Relaxed structures from a DFT study of C2H6 adsorbed on bare Cu2O(111)

They can include metastable forms and reference structures, such as a clean host or a free molecule. Learned potentials proposed many of the starting structures, and made any amorphous part.

A slab (C2Cu64H6O32), relaxed in r2SCAN+rVV10 with the first 48 atoms held:
104
Lattice="11.9648 0 0 -5.9824 10.3618 0 0 0 30" pbc="T T F"
O 3.5 1.739 5
O 9.482 1.739 5
O 0.509 6.92 5
O 6.491 6.92 5
Cu -1.04 2.603 5.627
Cu 4.942 2.603 5.627
Cu -4.031 7.784 5.627
Cu 1.951 7.784 5.627
Cu 3.378 0.077 5.687
Cu 9.361 0.077 5.687
Cu 2.124 2.662 5.716
Cu 8.107 2.662 5.716
Cu 0.387 5.258 5.687
Cu 6.369 5.258 5.687
Cu -0.867 7.843 5.716
Cu 5.116 7.843 5.716
O 0.505 3.472 6.111
O 6.487 3.472 6.111
O -2.486 8.653 6.111
O 3.496 8.653 6.111
Cu -2.011 4.684 6.224
Cu 3.971 4.684 6.224
Cu -5.002 9.865 6.224
Cu 0.98 9.865 6.224
O -0.15 0.395 7.472
O 5.833 0.395 7.472
O -3.141 5.576 7.472
O 2.841 5.576 7.472
Cu 0.05 3.676 7.914
Cu 6.032 3.676 7.914
Cu -2.941 8.857 7.914
Cu 3.041 8.857 7.914
Cu 1.334 1.229 8.211
Cu 4.325 1.218 8.158
Cu 7.316 1.229 8.211
Cu 10.307 1.218 8.158
Cu -1.658 6.41 8.211
Cu 1.334 6.399 8.158
Cu 4.325 6.41 8.211
Cu 7.316 6.399 8.158
Cu 2.772 3.872 8.253
Cu 8.754 3.872 8.253
Cu -0.219 9.053 8.253
Cu 5.763 9.053 8.253
O 2.842 2.11 8.836
O 8.824 2.11 8.836
O -0.149 7.291 8.836
O 5.833 7.291 8.836
O -0.191 3.935 9.738
O -3.308 8.854 9.734
O 2.782 9.091 9.743
O 5.759 3.736 9.751
Cu 4.291 4.738 10.285
Cu -4.72 9.908 10.309
Cu 1.194 9.855 10.325
Cu 5.692 1.998 10.395
Cu -0.159 2.217 10.428
Cu 1.312 4.815 10.377
Cu 2.831 7.38 10.448
Cu -1.815 9.695 10.434
Cu 4.286 9.98 10.369
Cu 7.253 4.552 10.49
Cu -1.72 4.698 10.46
Cu -3.271 7.144 10.458
Cu 2.799 1.84 10.663
Cu 8.934 2.118 10.669
Cu 5.751 7.015 10.656
Cu -0.08 7.332 10.666
O -0.191 0.479 11.029
O 2.831 5.641 11.045
O 5.628 0.266 11.052
O 8.712 5.442 11.205
O 2.747 1.497 12.495
O 9.086 2.124 12.514
Cu 3.143 4.413 12.453
O 5.62 6.659 12.48
O 0.007 7.401 12.508
Cu 5.998 9.643 12.475
Cu 6.684 0.332 12.621
Cu -1.322 3.083 12.771
Cu 0.054 5.574 12.796
Cu -1.739 7.905 12.809
Cu 1.439 2.745 12.853
Cu 7.371 2.674 12.907
Cu 5.612 4.857 12.884
Cu 7.147 7.586 12.928
Cu 4.331 7.914 12.887
Cu 1.552 8.339 12.885
Cu -3.429 10.061 12.872
Cu 9.078 0.331 12.95
Cu 4.305 2.376 12.964
Cu -2.615 5.382 12.978
O 0.169 3.882 13.42
O -3.329 8.381 13.535
O 5.786 3.198 13.582
O 3.083 9.008 13.578
H -2.102 4.72 14.616
H 8.489 5.984 14.653
C -2.746 5.391 15.242
H -1.285 6.977 15.426
H 8.617 4.698 15.832
C -1.863 6.31 16.069
H -1.164 5.735 16.676
H -2.468 6.932 16.73

A slab (C2Cu64H6O32), relaxed in r2SCAN+rVV10 with the first 48 atoms held:
104
Lattice="11.9648 0 0 -5.9824 10.3618 0 0 0 30" pbc="T T F"
O 3.5 1.739 5
O 9.482 1.739 5
O 0.509 6.92 5
O 6.491 6.92 5
Cu -1.04 2.603 5.627
Cu 4.942 2.603 5.627
Cu -4.031 7.784 5.627
Cu 1.951 7.784 5.627
Cu 3.378 0.077 5.687
Cu 9.361 0.077 5.687
Cu 2.124 2.662 5.716
Cu 8.107 2.662 5.716
Cu 0.387 5.258 5.687
Cu 6.369 5.258 5.687
Cu -0.867 7.843 5.716
Cu 5.116 7.843 5.716
O 0.505 3.472 6.111
O 6.487 3.472 6.111
O -2.486 8.653 6.111
O 3.496 8.653 6.111
Cu -2.011 4.684 6.224
Cu 3.971 4.684 6.224
Cu -5.002 9.865 6.224
Cu 0.98 9.865 6.224
O -0.15 0.395 7.472
O 5.833 0.395 7.472
O -3.141 5.576 7.472
O 2.841 5.576 7.472
Cu 0.05 3.676 7.914
Cu 6.032 3.676 7.914
Cu -2.941 8.857 7.914
Cu 3.041 8.857 7.914
Cu 1.334 1.229 8.211
Cu 4.325 1.218 8.158
Cu 7.316 1.229 8.211
Cu 10.307 1.218 8.158
Cu -1.658 6.41 8.211
Cu 1.334 6.399 8.158
Cu 4.325 6.41 8.211
Cu 7.316 6.399 8.158
Cu 2.772 3.872 8.253
Cu 8.754 3.872 8.253
Cu -0.219 9.053 8.253
Cu 5.763 9.053 8.253
O 2.842 2.11 8.836
O 8.824 2.11 8.836
O -0.149 7.291 8.836
O 5.833 7.291 8.836
O 5.736 3.711 9.744
O -0.242 3.821 9.741
O -3.242 8.977 9.735
O 2.728 9 9.737
Cu 4.258 4.686 10.285
Cu 7.247 4.658 10.27
Cu -4.729 9.934 10.296
Cu 5.734 1.992 10.45
Cu -0.235 2.1 10.433
Cu -1.729 4.684 10.438
Cu 1.255 4.716 10.384
Cu -3.23 7.255 10.425
Cu 2.785 7.277 10.428
Cu 4.225 9.9 10.356
Cu -1.734 9.767 10.476
Cu 1.232 9.829 10.459
Cu 2.736 1.846 10.667
Cu 8.775 1.947 10.665
Cu 5.743 6.951 10.661
Cu -0.186 7.202 10.662
O 2.784 5.542 11.049
O 11.704 0.369 11.065
O 8.708 5.522 11.065
O 5.713 0.29 11.195
Cu 5.914 9.293 12.291
Cu 3.016 4.228 12.386
O 5.655 6.369 12.45
O 2.576 1.417 12.483
O 8.787 1.743 12.508
O -0.173 7.139 12.5
Cu 8.218 4.465 12.557
Cu 1.198 2.608 12.797
Cu 10.26 2.824 12.78
Cu -0.152 5.311 12.751
Cu -1.867 7.803 12.787
Cu 1.448 7.958 12.794
Cu -3.559 9.969 12.846
Cu 2.872 10.289 12.831
Cu 4.311 7.563 12.87
Cu 4.131 2.23 13.032
Cu 5.643 4.599 12.986
Cu 7.132 7.354 12.953
Cu 0.168 10.225 12.98
Cu 7.16 2.379 13.058
O -0.187 3.616 13.35
O -3.432 8.305 13.54
O 2.988 8.609 13.482
O 5.607 2.957 13.762
H -1.073 9.999 14.466
H 0.771 10.148 14.725
H -0.037 7.812 15.222
C -0.231 9.97 15.194
H 5.598 0.472 15.841
C -0.22 8.633 15.918
H -1.182 8.453 16.398
H 0.56 8.61 16.678

A slab (C2Cu64H6O32), relaxed in r2SCAN+rVV10 with the first 48 atoms held:
104
Lattice="11.9648 0 0 -5.9824 10.3618 0 0 0 30" pbc="T T F"
O 3.5 1.739 5
O 9.482 1.739 5
O 0.509 6.92 5
O 6.491 6.92 5
Cu -1.04 2.603 5.627
Cu 4.942 2.603 5.627
Cu -4.031 7.784 5.627
Cu 1.951 7.784 5.627
Cu 3.378 0.077 5.687
Cu 9.361 0.077 5.687
Cu 2.124 2.662 5.716
Cu 8.107 2.662 5.716
Cu 0.387 5.258 5.687
Cu 6.369 5.258 5.687
Cu -0.867 7.843 5.716
Cu 5.116 7.843 5.716
O 0.505 3.472 6.111
O 6.487 3.472 6.111
O -2.486 8.653 6.111
O 3.496 8.653 6.111
Cu -2.011 4.684 6.224
Cu 3.971 4.684 6.224
Cu -5.002 9.865 6.224
Cu 0.98 9.865 6.224
O -0.15 0.395 7.472
O 5.833 0.395 7.472
O -3.141 5.576 7.472
O 2.841 5.576 7.472
Cu 0.05 3.676 7.914
Cu 6.032 3.676 7.914
Cu -2.941 8.857 7.914
Cu 3.041 8.857 7.914
Cu 1.334 1.229 8.211
Cu 4.325 1.218 8.158
Cu 7.316 1.229 8.211
Cu 10.307 1.218 8.158
Cu -1.658 6.41 8.211
Cu 1.334 6.399 8.158
Cu 4.325 6.41 8.211
Cu 7.316 6.399 8.158
Cu 2.772 3.872 8.253
Cu 8.754 3.872 8.253
Cu -0.219 9.053 8.253
Cu 5.763 9.053 8.253
O 2.842 2.11 8.836
O 8.824 2.11 8.836
O -0.149 7.291 8.836
O 5.833 7.291 8.836
O -0.248 3.738 9.746
O 5.755 3.827 9.737
O -3.268 9.043 9.733
O 2.725 8.953 9.734
Cu -1.725 4.7 10.304
Cu 1.28 4.651 10.283
Cu 7.24 4.757 10.348
Cu 1.24 9.917 10.287
Cu -0.268 2.018 10.443
Cu 5.751 2.111 10.437
Cu 2.767 7.226 10.41
Cu -3.215 7.325 10.434
Cu -1.769 9.922 10.373
Cu 4.265 4.658 10.457
Cu 4.23 9.761 10.459
Cu -4.764 9.866 10.463
Cu 8.717 1.805 10.664
Cu 2.774 2.052 10.666
Cu -0.321 7.01 10.665
Cu 5.804 7.21 10.667
O -3.198 5.581 11.025
O 5.722 0.379 11.06
O 2.746 5.503 11.079
O 11.66 0.312 11.172
Cu -0.031 9.357 12.333
Cu 8.848 4.25 12.363
O 8.572 1.322 12.472
O 2.727 2.022 12.512
O -0.518 6.521 12.473
O 5.83 7.136 12.506
Cu 1.951 4.868 12.68
Cu 5.926 5.303 12.748
Cu 2.758 0.201 12.817
Cu 7.216 2.529 12.817
Cu 4.319 2.932 12.752
Cu 4.101 7.719 12.788
Cu -4.582 8.096 12.777
Cu -1.807 7.783 12.852
Cu 2.429 9.874 12.854
Cu 0.079 0.036 12.987
Cu 10.055 2.274 13.013
Cu 1.076 2.623 13.032
Cu -0.517 4.762 13.026
Cu 1.055 7.34 12.988
O 5.884 3.607 13.352
O -3.098 8.88 13.449
O 2.526 8.201 13.542
O -0.501 3.108 13.764
H 5.356 9.344 14.416
H 0.337 0.551 14.751
C 5.706 10.079 15.179
H 9.834 0.839 15.261
H 6.407 9.522 15.8
C 10.495 0.283 15.931
H 3.929 9.841 16.38
H 10.818 0.965 16.717

A slab (C2Cu64H6O32), relaxed in r2SCAN+rVV10 with the first 48 atoms held:
104
Lattice="11.9648 0 0 -5.9824 10.3618 0 0 0 30" pbc="T T F"
O 3.5 1.739 5
O 9.482 1.739 5
O 0.509 6.92 5
O 6.491 6.92 5
Cu -1.04 2.603 5.627
Cu 4.942 2.603 5.627
Cu -4.031 7.784 5.627
Cu 1.951 7.784 5.627
Cu 3.378 0.077 5.687
Cu 9.361 0.077 5.687
Cu 2.124 2.662 5.716
Cu 8.107 2.662 5.716
Cu 0.387 5.258 5.687
Cu 6.369 5.258 5.687
Cu -0.867 7.843 5.716
Cu 5.116 7.843 5.716
O 0.505 3.472 6.111
O 6.487 3.472 6.111
O -2.486 8.653 6.111
O 3.496 8.653 6.111
Cu -2.011 4.684 6.224
Cu 3.971 4.684 6.224
Cu -5.002 9.865 6.224
Cu 0.98 9.865 6.224
O -0.15 0.395 7.472
O 5.833 0.395 7.472
O -3.141 5.576 7.472
O 2.841 5.576 7.472
Cu 0.05 3.676 7.914
Cu 6.032 3.676 7.914
Cu -2.941 8.857 7.914
Cu 3.041 8.857 7.914
Cu 1.334 1.229 8.211
Cu 4.325 1.218 8.158
Cu 7.316 1.229 8.211
Cu 10.307 1.218 8.158
Cu -1.658 6.41 8.211
Cu 1.334 6.399 8.158
Cu 4.325 6.41 8.211
Cu 7.316 6.399 8.158
Cu 2.772 3.872 8.253
Cu 8.754 3.872 8.253
Cu -0.219 9.053 8.253
Cu 5.763 9.053 8.253
O 2.842 2.11 8.836
O 8.824 2.11 8.836
O -0.149 7.291 8.836
O 5.833 7.291 8.836
O -0.259 3.749 9.739
O 5.724 3.763 9.738
O -3.233 8.942 9.739
O 2.749 8.947 9.739
Cu 1.256 4.691 10.278
Cu 7.243 4.701 10.275
Cu -4.733 9.876 10.312
Cu 1.254 9.898 10.297
Cu -0.243 2.024 10.43
Cu 5.737 2.037 10.426
Cu -1.739 4.636 10.398
Cu 4.241 4.648 10.392
Cu -3.205 7.214 10.424
Cu 2.777 7.22 10.425
Cu -1.732 9.815 10.385
Cu 4.253 9.805 10.398
Cu 2.727 1.818 10.66
Cu 8.7 1.825 10.662
Cu -0.145 6.999 10.665
Cu 5.842 7.011 10.666
O 5.724 0.315 11.099
O 11.709 0.303 11.106
O 2.756 5.495 11.089
O 8.747 5.492 11.095
Cu 2.453 4.122 12.37
Cu 8.405 4.129 12.377
Cu 0.061 9.293 12.37
Cu 6.067 9.323 12.431
O 2.633 1.322 12.46
O 8.595 1.341 12.467
O -0.097 6.495 12.465
O 5.885 6.511 12.467
Cu 1.116 2.24 12.935
Cu 4.117 2.323 12.897
Cu 10.092 2.338 12.882
Cu -0.119 4.697 12.881
Cu 5.851 4.712 12.879
Cu 1.416 7.418 12.944
Cu 7.413 7.413 12.939
Cu -1.587 7.487 12.896
Cu 4.375 7.495 12.856
Cu -3.302 9.88 12.859
Cu 2.619 9.896 12.857
Cu 7.075 2.246 12.953
O 2.891 8.25 13.543
O -0.363 3.048 13.564
O 5.606 3.069 13.58
O -3.08 8.234 13.565
H 5.528 10.283 14.145
C 5.537 10.2 15.253
H 1.069 1.361 15.542
H 5.328 9.158 15.499
H -4.272 10.073 15.459
H 10.675 0.444 15.59
C 0.877 0.321 15.82
H 0.876 0.267 16.91

A slab (C2Cu64H6O32), relaxed in r2SCAN+rVV10 with the first 48 atoms held:
104
Lattice="11.9648 0 0 -5.9824 10.3618 0 0 0 30" pbc="T T F"
O 3.5 1.739 5
O 9.482 1.739 5
O 0.509 6.92 5
O 6.491 6.92 5
Cu -1.04 2.603 5.627
Cu 4.942 2.603 5.627
Cu -4.031 7.784 5.627
Cu 1.951 7.784 5.627
Cu 3.378 0.077 5.687
Cu 9.361 0.077 5.687
Cu 2.124 2.662 5.716
Cu 8.107 2.662 5.716
Cu 0.387 5.258 5.687
Cu 6.369 5.258 5.687
Cu -0.867 7.843 5.716
Cu 5.116 7.843 5.716
O 0.505 3.472 6.111
O 6.487 3.472 6.111
O -2.486 8.653 6.111
O 3.496 8.653 6.111
Cu -2.011 4.684 6.224
Cu 3.971 4.684 6.224
Cu -5.002 9.865 6.224
Cu 0.98 9.865 6.224
O -0.15 0.395 7.472
O 5.833 0.395 7.472
O -3.141 5.576 7.472
O 2.841 5.576 7.472
Cu 0.05 3.676 7.914
Cu 6.032 3.676 7.914
Cu -2.941 8.857 7.914
Cu 3.041 8.857 7.914
Cu 1.334 1.229 8.211
Cu 4.325 1.218 8.158
Cu 7.316 1.229 8.211
Cu 10.307 1.218 8.158
Cu -1.658 6.41 8.211
Cu 1.334 6.399 8.158
Cu 4.325 6.41 8.211
Cu 7.316 6.399 8.158
Cu 2.772 3.872 8.253
Cu 8.754 3.872 8.253
Cu -0.219 9.053 8.253
Cu 5.763 9.053 8.253
O 2.842 2.11 8.836
O 8.824 2.11 8.836
O -0.149 7.291 8.836
O 5.833 7.291 8.836
O 5.665 3.681 9.733
O -0.207 3.913 9.742
O -3.223 8.913 9.749
O 2.806 9.105 9.74
Cu -1.796 4.675 10.323
Cu 4.248 4.731 10.305
Cu -4.684 9.922 10.288
Cu 5.699 1.968 10.444
Cu -0.157 2.201 10.448
Cu 7.16 4.518 10.431
Cu 1.295 4.798 10.376
Cu -3.283 7.176 10.396
Cu 2.834 7.388 10.438
Cu 1.274 9.873 10.448
Cu 4.305 9.994 10.376
Cu -1.726 9.731 10.479
Cu 2.769 1.837 10.659
Cu 8.905 2.147 10.666
Cu 5.779 7.013 10.663
Cu -0.042 7.303 10.669
O -0.162 0.463 11.047
O 2.797 5.653 11.047
O 8.62 5.444 11.054
O 5.72 0.263 11.175
Cu 6.106 9.574 12.439
O 2.651 1.474 12.483
O 9.007 2.208 12.507
Cu 3.046 4.439 12.475
O 5.716 6.652 12.493
O 0.096 7.319 12.515
Cu -2.294 5.486 12.628
Cu 9.034 0.379 12.806
Cu 7.263 2.705 12.84
Cu 1.653 8.277 12.788
Cu 6.412 0.24 12.938
Cu 4.186 2.384 12.948
Cu 1.359 2.73 12.879
Cu -1.416 3.151 12.884
Cu 5.56 4.852 12.884
Cu 0.1 5.522 12.945
Cu -1.635 7.838 12.884
Cu 4.413 7.904 12.857
Cu -3.384 10.028 12.864
Cu 7.269 7.541 12.96
O 3.155 9.05 13.436
O 5.674 3.178 13.562
O 0.114 3.834 13.564
O -3.216 8.369 13.566
H -0.847 10.308 14.436
H 6.957 0.22 14.707
H 0.332 8.202 15.23
C -0.016 10.34 15.172
H 5.753 0.837 15.81
C 0.08 9.016 15.913
H -0.871 8.772 16.387
H 0.852 9.056 16.682

A slab (C2Cu64H6O32), relaxed in r2SCAN+rVV10 with the first 48 atoms held:
104
Lattice="11.9648 0 0 -5.9824 10.3618 0 0 0 30" pbc="T T F"
O 3.5 1.739 5
O 9.482 1.739 5
O 0.509 6.92 5
O 6.491 6.92 5
Cu -1.04 2.603 5.627
Cu 4.942 2.603 5.627
Cu -4.031 7.784 5.627
Cu 1.951 7.784 5.627
Cu 3.378 0.077 5.687
Cu 9.361 0.077 5.687
Cu 2.124 2.662 5.716
Cu 8.107 2.662 5.716
Cu 0.387 5.258 5.687
Cu 6.369 5.258 5.687
Cu -0.867 7.843 5.716
Cu 5.116 7.843 5.716
O 0.505 3.472 6.111
O 6.487 3.472 6.111
O -2.486 8.653 6.111
O 3.496 8.653 6.111
Cu -2.011 4.684 6.224
Cu 3.971 4.684 6.224
Cu -5.002 9.865 6.224
Cu 0.98 9.865 6.224
O -0.15 0.395 7.472
O 5.833 0.395 7.472
O -3.141 5.576 7.472
O 2.841 5.576 7.472
Cu 0.05 3.676 7.914
Cu 6.032 3.676 7.914
Cu -2.941 8.857 7.914
Cu 3.041 8.857 7.914
Cu 1.334 1.229 8.211
Cu 4.325 1.218 8.158
Cu 7.316 1.229 8.211
Cu 10.307 1.218 8.158
Cu -1.658 6.41 8.211
Cu 1.334 6.399 8.158
Cu 4.325 6.41 8.211
Cu 7.316 6.399 8.158
Cu 2.772 3.872 8.253
Cu 8.754 3.872 8.253
Cu -0.219 9.053 8.253
Cu 5.763 9.053 8.253
O 2.842 2.11 8.836
O 8.824 2.11 8.836
O -0.149 7.291 8.836
O 5.833 7.291 8.836
O 5.695 3.771 9.741
O -3.28 8.927 9.739
O 2.848 9.173 9.734
O -0.14 3.889 9.751
Cu -1.732 4.67 10.296
Cu 4.256 4.794 10.316
Cu 1.241 9.895 10.312
Cu 5.684 2.036 10.389
Cu 7.204 4.593 10.437
Cu 1.337 4.82 10.386
Cu -3.29 7.191 10.387
Cu 2.882 7.468 10.447
Cu -1.779 9.772 10.427
Cu -4.702 9.889 10.442
Cu 4.353 10.007 10.433
Cu -0.094 2.19 10.494
Cu 2.844 1.944 10.666
Cu 8.992 2.252 10.665
Cu 5.805 7.133 10.662
Cu 0.036 7.418 10.669
O 8.707 5.461 11.048
O 5.686 0.306 11.051
O 2.808 5.735 11.051
O -0.142 0.473 11.174
Cu 6.842 0.67 12.503
O 2.879 1.78 12.511
O 9.216 2.506 12.496
Cu -2.058 5.821 12.467
O 5.791 6.985 12.502
O 0.292 7.622 12.503
Cu 3.273 4.763 12.605
Cu 7.386 7.873 12.815
Cu 4.49 8.249 12.829
Cu -3.149 10.317 12.792
Cu 9.201 0.718 12.946
Cu 4.434 2.676 12.948
Cu 1.566 3.025 12.877
Cu 7.48 2.99 12.888
Cu -1.207 3.453 12.868
Cu 5.736 5.178 12.88
Cu -1.444 8.121 12.868
Cu 1.776 8.655 12.886
Cu -5.765 10.201 12.927
Cu 0.295 5.83 12.959
O -3.066 8.633 13.449
O 5.899 3.514 13.569
O 0.321 4.132 13.561
O 3.289 9.392 13.552
H -0.203 1.109 14.429
H -5.497 9.765 14.703
C 0.19 0.381 15.167
H 2.207 1.174 15.227
H 11.306 0.129 15.804
C 1.378 0.97 15.91
H 1.102 1.912 16.386
H 1.74 0.284 16.676

A slab (C2Cu64H6O32), relaxed in r2SCAN+rVV10 with the first 48 atoms held:
104
Lattice="11.9648 0 0 -5.9824 10.3618 0 0 0 30" pbc="T T F"
O 3.5 1.739 5
O 9.482 1.739 5
O 0.509 6.92 5
O 6.491 6.92 5
Cu -1.04 2.603 5.627
Cu 4.942 2.603 5.627
Cu -4.031 7.784 5.627
Cu 1.951 7.784 5.627
Cu 3.378 0.077 5.687
Cu 9.361 0.077 5.687
Cu 2.124 2.662 5.716
Cu 8.107 2.662 5.716
Cu 0.387 5.258 5.687
Cu 6.369 5.258 5.687
Cu -0.867 7.843 5.716
Cu 5.116 7.843 5.716
O 0.505 3.472 6.111
O 6.487 3.472 6.111
O -2.486 8.653 6.111
O 3.496 8.653 6.111
Cu -2.011 4.684 6.224
Cu 3.971 4.684 6.224
Cu -5.002 9.865 6.224
Cu 0.98 9.865 6.224
O -0.15 0.395 7.472
O 5.833 0.395 7.472
O -3.141 5.576 7.472
O 2.841 5.576 7.472
Cu 0.05 3.676 7.914
Cu 6.032 3.676 7.914
Cu -2.941 8.857 7.914
Cu 3.041 8.857 7.914
Cu 1.334 1.229 8.211
Cu 4.325 1.218 8.158
Cu 7.316 1.229 8.211
Cu 10.307 1.218 8.158
Cu -1.658 6.41 8.211
Cu 1.334 6.399 8.158
Cu 4.325 6.41 8.211
Cu 7.316 6.399 8.158
Cu 2.772 3.872 8.253
Cu 8.754 3.872 8.253
Cu -0.219 9.053 8.253
Cu 5.763 9.053 8.253
O 2.842 2.11 8.836
O 8.824 2.11 8.836
O -0.149 7.291 8.836
O 5.833 7.291 8.836
O 5.751 3.732 9.749
O -0.185 3.925 9.74
O -3.308 8.863 9.733
O 2.786 9.095 9.742
Cu 4.29 4.742 10.288
Cu -4.725 9.913 10.305
Cu 1.196 9.857 10.323
Cu 5.691 1.994 10.397
Cu -0.157 2.209 10.438
Cu -1.718 4.693 10.448
Cu 1.315 4.814 10.376
Cu -3.275 7.15 10.444
Cu 2.835 7.384 10.448
Cu -1.813 9.698 10.431
Cu 4.287 9.98 10.376
Cu 7.247 4.551 10.479
Cu 2.789 1.832 10.663
Cu 8.932 2.125 10.669
Cu 5.761 7.019 10.659
Cu -0.066 7.33 10.666
O -0.194 0.474 11.047
O 2.83 5.645 11.046
O 5.63 0.263 11.054
O 8.71 5.445 11.174
Cu 3.115 4.396 12.439
O 2.726 1.472 12.493
O 9.072 2.144 12.515
O 5.643 6.659 12.484
O 0.037 7.391 12.507
Cu 6.04 9.624 12.477
Cu 6.681 0.309 12.627
Cu -1.336 3.101 12.788
Cu 0.065 5.563 12.806
Cu -1.707 7.889 12.837
Cu 9.076 0.347 12.946
Cu 1.423 2.725 12.857
Cu 7.339 2.661 12.884
Cu 5.589 4.851 12.864
Cu -2.554 5.426 12.935
Cu 7.179 7.567 12.948
Cu 4.352 7.916 12.879
Cu 1.579 8.336 12.884
Cu -3.411 10.034 12.884
Cu 4.279 2.362 12.959
O 0.167 3.872 13.436
O 5.758 3.192 13.565
O -3.296 8.359 13.56
O 3.108 9.021 13.565
H 8.128 5.1 14.436
H -2.026 5.442 14.7
H 9.379 3.041 15.236
C 8.958 5.165 15.169
H -3.248 6.019 15.804
C 9.106 3.851 15.917
H 8.167 3.578 16.401
H -2.082 3.92 16.678

A slab (C2Cu64H6O32), relaxed in r2SCAN+rVV10 with the first 48 atoms held:
104
Lattice="11.9648 0 0 -5.9824 10.3618 0 0 0 30" pbc="T T F"
O 3.5 1.739 5
O 9.482 1.739 5
O 0.509 6.92 5
O 6.491 6.92 5
Cu -1.04 2.603 5.627
Cu 4.942 2.603 5.627
Cu -4.031 7.784 5.627
Cu 1.951 7.784 5.627
Cu 3.378 0.077 5.687
Cu 9.361 0.077 5.687
Cu 2.124 2.662 5.716
Cu 8.107 2.662 5.716
Cu 0.387 5.258 5.687
Cu 6.369 5.258 5.687
Cu -0.867 7.843 5.716
Cu 5.116 7.843 5.716
O 0.505 3.472 6.111
O 6.487 3.472 6.111
O -2.486 8.653 6.111
O 3.496 8.653 6.111
Cu -2.011 4.684 6.224
Cu 3.971 4.684 6.224
Cu -5.002 9.865 6.224
Cu 0.98 9.865 6.224
O -0.15 0.395 7.472
O 5.833 0.395 7.472
O -3.141 5.576 7.472
O 2.841 5.576 7.472
Cu 0.05 3.676 7.914
Cu 6.032 3.676 7.914
Cu -2.941 8.857 7.914
Cu 3.041 8.857 7.914
Cu 1.334 1.229 8.211
Cu 4.325 1.218 8.158
Cu 7.316 1.229 8.211
Cu 10.307 1.218 8.158
Cu -1.658 6.41 8.211
Cu 1.334 6.399 8.158
Cu 4.325 6.41 8.211
Cu 7.316 6.399 8.158
Cu 2.772 3.872 8.253
Cu 8.754 3.872 8.253
Cu -0.219 9.053 8.253
Cu 5.763 9.053 8.253
O 2.842 2.11 8.836
O 8.824 2.11 8.836
O -0.149 7.291 8.836
O 5.833 7.291 8.836
O 5.697 3.774 9.741
O -3.281 8.929 9.739
O 2.849 9.173 9.734
O -0.14 3.887 9.751
Cu -1.731 4.671 10.296
Cu 4.256 4.794 10.314
Cu 1.242 9.894 10.311
Cu 5.685 2.037 10.387
Cu 7.206 4.596 10.436
Cu 1.336 4.819 10.387
Cu -3.288 7.194 10.389
Cu 2.882 7.468 10.447
Cu -1.78 9.773 10.428
Cu -4.702 9.889 10.449
Cu 4.355 10.006 10.433
Cu -0.092 2.19 10.497
Cu 2.846 1.946 10.666
Cu 8.996 2.255 10.665
Cu 5.81 7.136 10.662
Cu 0.03 7.42 10.668
O 5.687 0.307 11.048
O 8.709 5.464 11.048
O 2.807 5.734 11.051
O -0.143 0.473 11.181
Cu 6.843 0.681 12.498
O 2.887 1.786 12.511
O 9.225 2.51 12.495
Cu -2.058 5.819 12.47
O 5.795 6.99 12.501
O 0.28 7.627 12.502
Cu 3.285 4.771 12.607
Cu 7.379 7.892 12.829
Cu 4.481 8.247 12.807
Cu -3.146 10.322 12.796
Cu 9.206 0.719 12.936
Cu 4.444 2.681 12.945
Cu 1.573 3.034 12.869
Cu 7.49 2.996 12.888
Cu -1.196 3.454 12.871
Cu 5.745 5.184 12.879
Cu -1.455 8.125 12.871
Cu 1.765 8.659 12.88
Cu -5.778 10.229 12.943
Cu 0.293 5.836 12.959
O -3.071 8.643 13.462
O 3.283 9.391 13.537
O 5.909 3.519 13.567
O 0.33 4.14 13.56
H 0.788 0.975 14.457
H 5.745 9.812 14.727
C 0.236 0.349 15.192
H 10.398 1.555 15.19
C 11.144 1.184 15.898
H -4.98 10.308 15.855
H -0.366 2.049 16.382
H 10.62 0.595 16.65
